Relaxed crystal structures

TaRu3Si2 (P4/mmm), relaxed in r2SCAN:
{"group": "P4/mmm", "cell": {"a": 2.918, "c": 9.454}, "sites": [["Ta", "1a", 0, 0, 0], ["Ru", "1d", 0.5, 0.5, 0.5], ["Ru", "2h", 0.5, 0.5, 0.1967], ["Si", "2g", 0, 0, 0.3418]]}

Ta11Ru4 (P42/mnm), relaxed in r2SCAN:
{"group": "P4_2/mnm", "cell": {"a": 9.878, "c": 5.189}, "sites": [["Ta", "2a", 0, 0, 0], ["Ta", "4f", 0.3974, 0.3974, 0], ["Ta", "8i", 0.1299, 0.471, 0], ["Ta", "8j", 0.1894, 0.1894, 0.2515], ["Ru", "8i", 0.0597, 0.7429, 0]]}
